Relaxed structures: Hf3Ca on amorphous HfO2

The learned potential PET-MAD made the oxide and the electrode by melting and quenching. DFT then relaxed the atoms toward forces of 0.1 eV/Å.

A periodic stack of oxide and electrode (Ca11Hf75O84), relaxed in r2SCAN:
170
Lattice="10.5 0 0 0 10.5 0 0 0 24.9023" pbc="T T T"
Hf 5.158 0.305 0.274
O 10.199 9.835 0.301
Hf 1.843 0.345 0.444
Hf 3.613 5.699 0.355
Hf 6.567 7.042 0.919
O 6.461 9.257 0.86
O 1.171 2.255 1.222
O 10.48 7.519 1.395
O 3.699 9.979 1.391
O 0.153 4.598 1.65
O 5.346 5.616 1.577
O 8.651 0.677 1.947
O 3.14 7.103 1.922
O 5.683 1.125 2.11
O 3.013 4.55 2.076
O 1.424 9.921 2.216
O 8.141 6.434 2.269
Hf 9.987 9.383 2.386
Hf 1.486 3.482 2.827
Hf 10.126 6.136 2.85
O 5.883 7.736 2.863
Hf 6.418 9.737 2.857
Hf 3.055 8.91 3.11
Hf 4.249 5.746 3.321
O 8.2 8.833 3.283
Hf 4.518 1.757 3.693
O 2.522 1.934 3.733
O 4.941 3.662 3.677
O 0.268 7.902 3.788
Hf 8.597 1.425 3.854
O 10.357 2.694 4.002
O 4.634 10.047 3.965
O 10.078 0.028 4.216
O 1.103 5.055 4.167
Hf 7.459 7.112 4.181
O 7.601 3.13 4.354
O 3.614 7.377 4.437
O 7.017 0.408 4.468
O 8.978 5.804 4.607
O 6.012 5.786 4.669
O 2.078 9.883 4.758
Hf 1.044 1.233 5.246
Hf 9.169 3.931 5.473
O 3.811 5.046 5.543
Hf 5.87 3.888 5.573
O 6.417 8.275 5.58
Hf 0.682 8.651 5.606
O 4.961 1.863 5.677
Hf 5.602 10.181 6.058
O 9.512 1.822 6.177
Hf 1.865 5.032 6.16
Hf 4.808 7.013 6.167
O 1.825 2.802 6.339
O 1.343 6.991 6.439
O 9.389 8.585 6.555
O 4.094 8.889 6.633
O 7.602 4.093 6.72
O 10.43 4.657 6.831
O 0.693 10.462 6.877
O 7.073 0.546 7.15
Hf 8.972 10.446 7.275
Ca 3.666 2.402 7.737
Ca 10.061 6.673 7.966
Ca 0.092 2.84 8.243
Hf 4.181 8.906 8.645
Hf 7.188 4.594 8.708
Hf 6.312 0.438 9.096
Ca 1.091 9.977 9.112
Hf 4.682 5.967 9.254
Hf 7.072 7.824 9.32
Hf 2.07 4.896 10.176
Hf 8.736 10.178 10.563
Hf 8.067 2.487 10.727
Hf 4.992 3.264 10.733
Hf 9.655 4.756 10.782
Hf 3.364 0.517 10.974
Hf 5.142 8.406 11.394
Hf 9.487 7.561 11.465
Hf 2.155 7.766 11.648
Hf 0.809 2.564 11.714
Hf 6.881 5.662 11.693
Hf 6.058 1.032 12.309
Hf 3.731 5.284 12.479
Hf 0.962 10.331 12.681
Hf 0.799 5.301 13.22
Hf 7.455 8.868 13.19
Hf 3.384 2.215 13.409
Hf 8.928 0.748 13.561
Hf 3.766 9.664 13.602
Hf 8.841 3.579 13.669
Hf 5.817 3.909 14.086
Hf 5.405 7.014 14.091
Hf 8.163 6.348 14.413
Hf 10.361 8.229 14.497
Hf 2.496 7.151 14.629
Hf 0.7 2.531 15.058
Hf 2.928 4.37 15.42
Ca 5.824 0.79 15.484
Hf 10.343 5.242 15.941
Ca 2.087 0.14 16.57
Ca 8.541 2.172 16.818
Ca 4.744 7.997 17.061
Ca 8.286 8.549 17.151
O 0.326 1.54 17.3
Ca 6.611 5.301 17.58
O 5.812 1.517 17.655
Ca 1.303 7.28 17.72
Hf 4.198 2.882 17.804
Hf 1.164 3.34 18.13
O 0.107 5.179 18.22
O 8.431 0.209 18.323
O 2.891 1.565 18.568
O 6.028 9.045 18.584
O 7.711 6.988 18.744
Hf 10.346 0.31 18.902
O 2.825 4.247 18.858
O 4.93 6.668 18.862
Hf 6.531 0.382 19.121
O 5.324 3.916 19.136
O 1.684 9.828 19.195
O 8.056 4.389 19.336
O 10.276 7.859 19.345
Hf 9.313 6.008 19.538
O 0.246 2.087 19.845
Hf 3.974 5.445 20.103
Hf 6.297 7.631 20.138
Hf 3.037 0.561 20.383
O 4.967 0.534 20.542
O 7.167 1.793 20.451
Hf 6.717 3.753 20.609
O 2.145 6.602 20.667
Hf 1.236 8.406 20.687
O 7.182 9.606 20.943
O 10.199 10.211 21.038
O 10.111 5.621 21.341
O 8.002 7.16 21.419
O 4.782 7.428 21.505
O 2.823 9.346 21.502
O 2.372 1.711 21.838
O 3.15 4.431 21.772
Hf 0.05 1.781 21.899
Hf 8.801 8.948 22.088
Hf 6.604 0.762 22.227
O 7.659 4.312 22.344
O 5.564 2.644 22.397
Hf 1.443 5.406 22.356
O 0.238 8.067 22.355
O 8.652 1.64 22.519
O 0.408 3.595 22.603
Hf 8.735 5.962 22.988
Hf 3.898 8.334 23.043
Hf 3.615 2.988 23.153
O 5.112 9.993 23.253
O 7.908 10.061 23.441
O 2.408 6.779 23.678
O 8.876 7.777 23.873
O 0.339 1.398 23.965
Hf 6.807 3.644 24.032
O 0.021 5.712 23.992
O 2.282 4.224 24.238
O 2.094 9.237 24.167
O 6.694 1.548 24.413
O 4.862 4.17 24.352
Hf 0.494 7.901 24.409
O 3.485 1.446 24.542
O 7.391 5.57 24.54
O 4.904 7.23 24.492
Hf 8.836 0.93 24.653
O 8.796 3.049 24.839
Hf 0.293 3.547 24.75

A periodic stack of oxide and electrode (Ca11Hf75O84), relaxed in r2SCAN:
170
Lattice="10.5 0 0 0 10.5 0 0 0 25.1786" pbc="T T T"
Hf 5.29 2.92 0.03
O 6.485 8.737 0.123
Hf 7.296 0.066 0.157
O 4.575 0.913 0.26
O 9.109 7.809 0.277
O 7.099 2.008 0.604
O 0.788 5.708 0.798
Hf 2.286 7.262 0.815
O 3.568 8.917 1.083
O 8.902 10.269 1.383
O 3.899 2.884 1.558
O 2.211 0.761 1.721
O 9.582 3.121 1.742
O 5.987 4.07 1.657
O 6.789 6.67 1.747
Hf 0.066 1.177 1.84
O 3.893 6.372 1.751
Hf 5.285 8.099 1.757
Hf 9.644 8.373 2.236
O 5.883 10.062 2.216
Hf 4.188 0.989 2.338
O 1.213 8.096 2.298
Hf 7.477 2.934 2.525
Hf 10.488 4.806 2.477
O 9.236 6.375 2.61
Hf 4.135 4.54 2.674
O 2.036 4.552 2.917
O 0.06 10.147 3.238
O 5.998 1.757 3.315
O 8.505 1.363 3.543
O 8.104 8.542 3.568
O 0.652 2.164 3.654
O 8.053 4.397 3.838
Hf 7.264 6.538 3.766
O 5.518 7.95 3.823
Hf 7.052 10.404 3.915
O 3.323 0.05 4.035
O 5.494 5.206 4.056
Hf 1.72 9.15 4.109
O 3.787 3.029 4.285
O 0.192 7.685 4.524
O 0.177 4.854 4.592
Hf 1.826 3.43 4.764
Hf 10.027 0.974 4.959
O 2.762 7.814 5.255
O 5.733 10.428 5.409
O 8.439 6.5 5.572
O 8.497 10.247 5.568
O 2.807 5.002 5.737
Hf 1.246 6.361 5.682
O 0.676 9.95 5.72
Hf 3.904 1.169 5.826
Hf 4.813 8.454 5.803
Hf 8.84 4.448 5.863
Hf 4.879 4.565 5.865
Hf 9.292 8.358 6.015
O 2.001 1.935 6.13
O 9.525 2.544 6.104
O 5.103 6.496 6.439
O 6.9 4.485 6.549
O 4.88 2.668 6.754
O 3.642 9.969 6.784
O 0.439 7.473 7.124
Ca 7.09 10.334 7.418
Hf 6.903 6.892 7.513
Ca 1.719 9.278 7.767
Ca 0.408 2.397 7.917
Ca 6.35 3.317 8.502
Ca 10.436 6.044 8.908
Hf 8.633 8.547 9.807
Hf 5.729 8.606 9.809
Ca 3.801 0.758 10.494
Hf 4.164 6.169 10.6
Hf 7.086 6.08 10.692
Hf 10.403 0.366 10.798
Hf 7.357 0.675 10.779
Ca 1.96 3.481 10.87
Hf 1.701 8.441 11.019
Hf 9.007 3.181 11.258
Hf 5.778 3.497 11.659
Hf 4.029 8.563 12.523
Hf 7.006 8.712 12.542
Hf 9.468 5.889 12.628
Hf 2.236 5.993 12.759
Hf 10.154 8.73 13.081
Hf 1.724 0.36 13.31
Hf 8.855 0.906 13.421
Hf 5.754 0.832 13.55
Hf 5.331 5.893 13.459
Hf 3.705 3.044 13.75
Hf 0.301 3.28 13.786
Hf 7.722 3.791 14.031
Hf 7.993 7.455 14.85
Hf 5.237 8.363 15.059
Ca 1.896 7.899 15.307
Hf 2.602 4.881 15.393
Hf 9.955 5.463 15.617
Hf 3.917 0.236 15.769
Hf 0.016 10.34 15.756
Hf 7.143 10.326 16.231
Hf 1.856 2.204 16.294
Hf 5.648 2.499 16.317
Hf 9.181 2.475 16.372
Ca 5.813 6.114 17.484
Hf 1.206 4.698 17.925
Ca 8.91 7.892 17.919
O 7.419 9.815 18.376
O 2.026 2.625 18.523
O 8.959 2.597 18.466
Ca 2.376 8.874 18.591
Hf 3.741 1.53 18.743
O 5.563 2.54 18.678
Hf 7.387 1.417 18.867
O 4.5 7.689 18.97
Hf 8.754 4.675 19.064
O 7.52 6.449 19.178
O 0.914 0.013 19.343
O 4.996 5.029 19.291
Hf 5.604 9.368 19.311
Hf 0.229 1.981 19.391
O 2.089 5.877 19.424
O 3.862 10.236 19.566
O 0.117 4.079 19.773
O 9.638 7.793 20.093
Hf 3.841 6.3 20.221
O 7.503 3.419 20.337
O 9.131 0.811 20.428
O 6.371 0.572 20.47
Hf 5.451 3.534 20.56
O 3.777 2.336 20.739
Hf 0.43 6.111 20.669
Hf 10.36 9.582 20.719
O 1.652 8.028 20.836
Hf 7.819 7.237 21.072
O 6.116 8.401 21.134
O 8.955 5.466 21.282
O 0.961 2.067 21.412
O 3.875 4.635 21.564
O 6.298 5.462 21.818
O 8.598 9.206 21.816
Hf 7.577 0.917 22.057
O 1.364 4.918 22.09
O 4.02 7.193 22.123
Hf 2.544 3.069 22.241
O 6.329 2.643 22.468
Hf 7.8 4.15 22.578
O 0.56 9.871 22.594
O 8.909 2.446 22.687
O 0.144 7.146 22.844
Hf 2.189 8.057 22.818
O 7.681 7.521 23.246
Hf 5.526 8.613 23.175
Hf 0.16 1.51 23.284
Hf 4.689 5.435 23.261
O 2.404 1.386 23.45
O 6.367 10.441 23.373
O 3.66 9.345 23.476
Hf 9.538 8.706 23.65
O 8.808 0.183 23.898
O 0.763 3.325 23.948
O 3.878 3.718 23.963
Hf 0.494 5.265 23.96
O 8.921 5.189 24.115
O 2.503 6.385 24.088
O 6.427 4.622 24.268
O 5.351 6.934 24.422
O 1.411 8.716 24.708
Hf 2.6 0.066 24.941
Hf 7.415 6.477 24.975
O 0.551 0.759 25.131

A periodic stack of oxide and electrode (Ca11Hf75O84), relaxed in r2SCAN:
170
Lattice="10.5 0 0 0 10.5 0 0 0 25.0217" pbc="T T T"
Hf 3.545 10.347 0.133
O 1.615 0.613 0.244
O 6.477 0.756 0.272
Hf 1.61 4.244 0.259
Hf 6.808 9.257 0.613
O 10.471 5.521 0.893
Hf 10.24 0.784 1.139
O 7.674 5.146 1.062
O 8.005 7.646 1.065
O 3.122 3.11 1.215
O 3.044 8.656 1.244
O 8.429 2.216 1.313
O 0.42 2.959 1.31
O 2.422 5.886 1.309
Hf 1.015 7.516 1.491
O 4.814 5.873 1.57
O 10.491 9.248 1.588
O 5.695 2.958 1.7
Hf 9.319 4.125 1.81
O 4.498 0.398 1.888
O 5.591 8.414 2.006
Hf 6.597 6.564 2.255
O 7.656 10.099 2.37
Hf 6.682 1.396 2.465
Hf 3.484 2.037 2.959
O 10.127 0.677 3.137
O 10.32 7.232 3.144
Hf 3.486 5.789 3.162
Hf 3.947 9.018 3.152
O 2.312 7.634 3.253
Hf 9.206 9.045 3.343
O 2.539 0.157 3.401
O 9.584 4.341 3.719
O 7.787 7.511 3.724
O 6.664 5.055 3.773
O 4.065 3.943 3.899
O 5.14 1.69 4.001
O 4.709 7.103 4.026
O 7.578 2.107 4.169
O 2.044 2.437 4.442
Hf 0.984 0.608 4.645
O 1.994 5.357 4.58
O 0.26 9.136 4.838
Hf 5.989 3.41 4.928
Hf 1.007 7.139 4.909
O 4.678 9.588 5.017
Hf 7.834 6.069 5.086
O 8.328 9.876 5.158
Hf 9.872 3.86 5.607
O 9.973 1.83 5.758
Hf 2.881 3.85 5.772
O 9.773 6.163 5.795
O 2.767 7.655 5.895
Hf 8.009 1.075 5.97
O 7.87 4.127 5.984
Hf 4.786 7.92 6.218
O 2.161 0.121 6.265
O 4.835 4.353 6.322
O 6.092 1.787 6.426
O 6.673 6.959 6.366
Hf 4.336 0.496 6.496
O 1.038 3.975 6.761
O 3.339 2.277 6.945
Ca 9.26 8.511 6.889
Hf 1.996 8.908 7.382
Ca 1.307 1.848 7.99
Ca 4.935 3.012 8.398
Ca 6.893 5.94 8.397
Ca 0.604 5.456 8.557
Hf 4.196 9.297 9.001
Hf 7.104 9.878 9.082
Hf 8.1 2.136 9.848
Hf 9.954 10.269 9.784
Hf 3.557 6.337 10.058
Hf 1.637 8.425 10.391
Hf 8.979 7.68 10.522
Hf 5.905 7.964 10.853
Hf 2.713 3.781 11.017
Hf 5.345 0.765 11.144
Hf 2.341 0.75 11.186
Hf 8.89 4.777 11.161
Hf 5.878 4.804 11.369
Hf 10.448 2.254 11.587
Hf 1.036 6.078 12.088
Hf 7.986 10.041 12.053
Hf 7.554 2.439 12.739
Hf 3.551 9.007 12.691
Hf 0.459 9.434 12.953
Hf 4.467 2.828 13.136
Hf 3.778 5.852 13.195
Hf 9.087 6.813 13.463
Hf 6.273 7.82 13.659
Hf 1.442 3.719 13.969
Hf 5.785 0.307 14.208
Hf 6.463 4.761 14.218
Hf 2.534 0.914 14.305
Hf 9.943 1.249 14.636
Hf 9.199 4.078 14.737
Hf 8.524 9.27 14.846
Ca 1.034 6.323 15.96
Hf 0.903 9.639 15.986
Ca 4.264 8.416 16.175
Ca 3.811 3.544 16.337
Ca 7.24 2.196 16.512
Ca 7.781 6.557 16.57
Hf 0.333 2.996 16.997
Ca 8.962 9.918 18.044
O 0.952 9.7 18.136
O 1.667 6.357 18.412
O 4.523 7.92 18.463
O 1.686 2.398 18.646
O 4.049 4.163 18.567
O 10.296 4.184 18.739
O 7.22 6.036 18.671
O 7.057 2.498 18.822
O 9.499 7.88 19.005
Hf 8.332 4.192 19.089
Hf 1.887 4.486 19.19
Hf 4.985 6.05 19.268
Hf 0.996 7.957 19.331
O 6.942 10.173 19.353
Hf 1.325 0.683 19.626
Hf 5.126 9.491 19.642
Hf 5.157 2.741 19.652
O 4.16 0.852 19.767
O 9.825 0.715 19.867
Hf 8.006 7.297 20.166
O 6.101 4.508 20.365
O 2.162 9.263 20.425
O 3.424 5.696 20.511
O 5.915 7.545 20.543
Hf 7.9 1.074 20.622
O 8.772 5.577 20.802
O 8.461 3.05 20.906
O 1.159 4.479 21.136
O 6.053 1.838 21.31
O 0.741 7.269 21.303
O 8.3 8.894 21.28
O 1.972 1.336 21.423
O 3.893 3.128 21.405
O 5.025 9.696 21.667
Hf 4.067 1.066 21.966
Hf 7.238 4.203 22.09
Hf 2.913 4.695 22.267
Hf 10.34 5.648 22.295
Hf 1.941 8.459 22.549
O 8.108 0.661 22.556
O 6.712 6.094 22.664
Hf 5.601 7.896 22.672
O 0.394 9.841 22.75
O 3.686 7.182 22.823
Hf 9.023 9.265 23.069
O 2.879 10.235 23.142
Hf 1.188 1.251 23.327
O 8.834 4.701 23.352
O 9.503 7.257 23.4
O 1.369 5.421 23.53
O 2.03 3.052 23.596
O 7.237 8.454 23.75
O 6.597 3.229 23.773
O 4.312 1.569 24.011
O 9.974 1.839 24.124
O 3.915 4.886 24.175
Hf 7.928 1.69 24.309
Hf 7.899 6.383 24.414
O 1.738 7.845 24.43
O 4.859 8.957 24.462
O 8.788 10.264 24.925
Hf 4.836 3.249 24.995
Hf 3.868 7 25.018

A periodic stack of oxide and electrode (Ca11Hf75O84), relaxed in r2SCAN:
170
Lattice="10.5 0 0 0 10.5 0 0 0 24.6065" pbc="T T T"
O 9.956 0.428 0.025
O 4.975 0.844 0.053
O 9.343 8.524 0.076
O 1.491 2.043 0.242
Hf 3.506 2.345 0.333
O 8.874 2.887 0.309
Hf 3.625 7.499 0.253
Hf 7.583 7.488 0.678
O 7.494 10.479 0.879
O 1.81 6.812 1.139
O 3.3 9.384 1.064
O 5.755 3.177 1.278
O 9.537 6.447 1.344
O 5.61 8.177 1.309
Hf 9.558 4.491 1.493
O 4.191 6.014 1.537
Hf 7.542 2.017 1.604
O 6.775 5.809 1.607
Hf 5.17 10.156 1.634
O 3.217 3.744 1.784
Hf 9.436 9.826 1.902
O 0.993 9.988 1.873
O 3.545 1.276 2.267
O 0.686 4.072 2.524
Hf 2.382 5.461 2.542
O 8.096 8.339 2.51
O 8.992 1.098 2.733
O 8.158 3.628 2.716
O 6.066 1.182 2.857
Hf 5.55 6.38 3.073
Hf 4.592 3.013 3.216
Hf 2.335 10.438 3.326
O 4.467 9.809 3.644
O 5.837 4.563 3.907
O 3.608 6.698 3.915
O 9.867 9.473 3.951
O 1.294 1.383 4.168
O 3.077 4.079 4.227
O 1.112 5.756 4.282
Hf 1.06 3.362 4.436
O 6.179 7.719 4.457
Hf 8.301 8.162 4.52
O 8.669 6.02 4.625
Hf 9.207 0.895 4.778
Hf 5.932 0.592 4.854
O 9.671 3 4.894
Hf 7.839 4.033 4.856
O 7.432 1.962 5.039
O 4.667 2.111 5.045
O 2.313 9.325 5.12
O 7.666 9.986 5.097
Hf 4.271 8.475 5.289
Hf 2.786 5.698 5.666
Hf 10.263 5.998 5.96
O 1.208 4.321 6.263
O 9.527 7.913 6.297
O 5.185 9.884 6.318
O 10.097 0.269 6.491
O 4.152 6.926 6.503
O 6.977 4.129 6.64
O 1.508 7.05 6.597
Hf 0.789 9.087 6.692
Ca 4.98 3.276 7.128
Hf 8.261 4.13 8.198
Hf 9.608 1.023 8.393
Ca 1.246 3.899 8.512
Ca 3.119 7.224 8.457
Ca 5.653 10.269 8.531
Ca 8.675 7.484 8.707
Hf 2.21 0.808 9.198
Hf 0.528 9.469 10.21
Hf 7.125 2.395 10.299
Hf 6.306 5.25 10.285
Hf 3.999 2.856 10.381
Hf 0.796 6.271 10.784
Hf 8.197 10.205 10.775
Hf 3.517 9.179 10.941
Hf 10.471 1.98 11.09
Hf 8.967 4.614 11.369
Hf 3.706 6.066 11.354
Hf 6.041 8.054 11.668
Hf 9.05 7.555 12.075
Hf 2.347 0.832 12.377
Hf 5.576 0.643 12.456
Hf 2.075 4.023 12.564
Hf 5.213 3.801 12.715
Hf 1.72 7.777 13.224
Hf 9.802 10.365 13.312
Hf 7.26 5.916 13.552
Ca 7.913 2.525 13.946
Hf 10.389 5.425 13.952
Hf 4.128 9.23 13.98
Hf 7.266 8.962 14.113
Hf 4.342 6.198 14.267
Hf 0.59 2.405 14.543
Hf 3.543 2.066 14.574
Hf 9.855 8.011 15.195
Hf 1.424 10.06 15.434
Hf 2.531 4.523 16.064
Hf 9.043 0.189 16.171
Hf 2.576 7.53 16.246
Ca 5.736 4.266 16.603
Ca 5.45 0.575 16.802
Ca 6.199 7.538 16.839
Ca 9.976 5.366 17.375
O 7.682 0.509 17.713
Ca 1.461 1.829 17.886
O 3.658 4.056 17.949
O 7.874 4.512 17.895
O 5.918 2.494 18.052
O 5.726 9.245 18.235
Hf 0.788 9.048 18.345
Hf 7.933 2.468 18.468
O 5.457 6.053 18.516
O 10.364 7.287 18.504
O 2.897 7.953 18.462
O 3.927 0.772 18.88
Hf 3.387 5.866 19.005
O 9.447 9.626 19.199
O 9.833 2.458 19.365
Hf 4.408 2.769 19.378
O 7.688 7.61 19.439
Hf 4.113 9.356 19.405
Hf 7.39 9.652 19.351
Hf 7.135 5.537 19.467
O 1.193 0.266 19.656
O 2.335 2.747 19.833
O 7.737 1.045 20.162
O 7.115 3.585 20.226
O 9.178 5.534 20.255
Hf 0.569 3.758 20.427
Hf 9.608 7.58 20.407
O 4.365 4.47 20.577
O 1.945 5.462 20.583
O 0.968 8.311 20.624
Hf 9.877 0.656 20.667
O 4.031 7.306 20.806
O 5.765 9.367 20.875
O 3.176 9.885 21.208
Hf 2.157 1.281 21.278
O 4.939 1.774 21.318
O 6.861 6.079 21.472
O 8.873 9.353 21.562
Hf 6.981 2.208 21.749
Hf 2.402 8.009 21.867
O 9.766 3.735 22.01
Hf 5.754 7.593 22.115
Hf 3.137 4.715 22.159
O 1.798 3.23 22.297
Hf 8.525 5.221 22.328
O 8.881 1.473 22.447
O 9.867 6.773 22.448
O 0.684 0.505 22.481
Hf 4.753 0.107 22.625
O 6.683 0.52 22.857
O 6.969 3.728 23.043
O 2.474 6.359 23.191
O 4.214 8.668 23.164
O 3.014 0.924 23.293
Hf 8.399 10.068 23.415
Hf 10.418 2.503 23.54
O 7.032 8.421 23.46
O 5.078 6.35 23.625
O 4.199 3.808 23.715
O 1.484 8.555 23.676
O 7.797 5.824 24.088
O 0.101 4.725 24.307
Hf 0.262 6.829 24.333
Hf 5.975 4.744 24.523
Hf 1.452 10.434 24.451

A periodic stack of oxide and electrode (Ca11Hf75O84), relaxed in r2SCAN:
170
Lattice="10.5 0 0 0 10.5 0 0 0 24.8492" pbc="T T T"
Hf 1.904 4.581 0.026
Hf 5.663 3.724 0.257
Hf 1.008 1.081 0.381
Hf 10.163 8.568 0.405
O 7.615 4.742 0.811
O 9.45 1.934 0.851
Hf 7.504 1.141 1.101
O 8.749 7.292 1.077
O 8.718 9.899 1.223
O 5.477 1.831 1.252
O 1.06 9.747 1.273
O 10.462 4.367 1.446
O 6.219 9.917 1.495
O 3.673 9.117 1.71
O 2.389 5.194 1.839
O 6.484 6.894 1.806
O 0.625 7.405 1.976
O 5.371 4.292 2.209
O 1.046 1.853 2.26
Hf 7.671 8.509 2.347
O 7.627 2.404 2.607
Hf 9.737 2.873 2.773
Hf 7.05 5.226 2.845
Hf 1.97 8.75 2.83
O 3.66 1.077 3.038
Hf 0.91 5.577 3.003
Hf 4.904 9.958 3.147
Hf 5.224 2.524 3.243
O 8.976 4.694 3.548
O 8.983 8.691 3.912
O 6.309 8.762 3.858
Hf 2.039 1.871 4.039
O 0.904 3.64 4.045
O 1.187 10.225 3.973
O 2.061 7.025 4.063
O 5.959 0.917 4.325
O 9.342 1.472 4.339
O 3.581 9.107 4.396
O 7.383 6.461 4.474
O 3.748 2.998 4.556
O 6.45 3.618 4.657
Hf 9.895 10.118 4.926
O 4.669 5.822 4.979
Hf 7.503 1.885 5.543
Hf 3.575 7.339 5.46
Hf 8.695 5.36 5.638
Hf 7.218 8.248 5.617
O 0.21 5.649 5.652
O 7.938 10.216 5.873
O 1.426 1.718 5.952
Hf 4.744 4.138 6.008
O 9.009 3.409 6.146
Ca 4.589 0.154 6.3
O 5.247 8.397 6.286
Hf 0.802 3.654 6.527
O 8.821 7.29 6.509
O 2.738 4.308 6.563
O 0.063 9.393 6.666
Hf 0.372 7.274 7.034
O 2.38 7.674 7.048
O 7.699 1.723 7.552
Ca 1.498 0.322 7.835
Ca 8.575 10.246 8.199
Hf 8.652 3.463 8.297
Hf 5.496 7.855 8.282
Hf 5.902 2.078 8.532
Hf 8.191 6.815 8.519
Hf 2.984 4.524 8.604
Hf 5.926 4.992 9.005
Hf 2.551 7.533 9.308
Hf 0.144 5.5 9.539
Hf 0.8 2.719 9.848
Hf 4.535 9.945 9.873
Hf 3.528 2.054 10.391
Hf 10.264 8.2 10.571
Hf 7.271 8.956 11.001
Hf 4.898 6.981 11.209
Hf 9.331 0.587 11.449
Hf 8.989 3.472 11.387
Hf 2.456 4.962 11.362
Hf 7.683 5.959 11.445
Hf 1.747 10.312 11.402
Hf 6.357 1.379 11.467
Hf 5.34 4.07 11.786
Hf 2.265 7.744 12.502
Hf 4.462 9.805 12.814
Hf 1.577 2.528 12.875
Ca 10.424 5.547 13.387
Hf 10.039 9.031 13.425
Hf 7.356 10.394 13.839
Hf 4.554 2.088 13.883
Hf 7.267 3.362 13.863
Hf 3.524 5.119 13.934
Ca 6.534 7.103 14.251
Hf 9.72 1.454 14.499
Hf 2.003 10.474 14.625
Ca 1.92 2.991 16.26
Hf 9.124 9.65 16.317
Hf 7.26 1.465 16.41
Ca 8.867 4.989 16.398
Ca 1.567 7.222 16.561
Ca 5.029 9.718 16.572
Ca 4.726 5.049 17.364
O 7.046 5.544 17.655
O 0.106 9.842 17.865
Hf 2.062 10.367 17.883
O 8.456 8.411 18.068
Ca 9.854 1.674 18.437
O 1.792 1.817 18.389
O 10.492 6.712 18.435
O 9.301 3.979 18.502
O 7.465 1.792 18.693
O 5.302 3.351 18.706
O 5.869 8.878 18.681
Hf 6.878 7.1 18.933
O 1.999 8.531 18.94
O 3.857 10.422 18.937
Hf 7.282 3.82 18.992
O 4.778 6.716 18.956
Hf 7.513 10.12 18.988
Hf 0.362 4.948 19.149
Hf 5.277 1.458 19.418
Hf 10.226 8.518 19.357
Hf 3.99 8.397 19.695
O 2.221 4.227 19.759
O 9.364 10.467 20.06
O 7.212 5.533 20.221
Hf 2.061 2.235 20.387
O 7.868 8.269 20.456
O 0.107 2.322 20.577
O 6.479 0.411 20.744
O 3.975 1.714 21.023
O 7.029 3.131 20.964
O 0.466 5.671 21.102
O 2.787 7.515 21.407
O 0.077 8.315 21.364
O 5.045 8.624 21.43
O 1.571 0.33 21.51
Hf 2.497 5.282 21.548
O 4.511 5.5 21.532
Hf 10.002 0.787 21.847
Hf 6.395 4.908 21.968
Hf 6.987 8.9 22.13
O 2.407 3.358 22.204
Hf 7.025 1.72 22.445
O 6.523 6.888 22.432
Hf 1.654 8.999 22.495
O 8.151 0.015 22.649
Hf 9.894 6.582 22.607
O 9.08 2.381 22.736
Hf 4.441 7.153 22.937
O 5.504 3.21 22.952
Hf 3.769 2.117 23.102
O 8.208 5.169 23.154
O 5.406 0.641 23.412
O 2.783 5.848 23.518
O 8.55 7.916 23.465
O 3.309 8.745 23.692
O 0.241 10.319 23.688
O 0.121 5.197 23.841
O 0.697 7.689 23.752
O 5.824 8.389 24.149
O 5.487 5.569 24.171
O 0.887 2.858 24.315
O 2.928 0.79 24.445
O 7.31 2.495 24.445
Hf 9.329 3.661 24.385
Hf 7.226 6.635 24.601
O 3.629 3.436 24.715
Hf 4.544 9.886 24.811
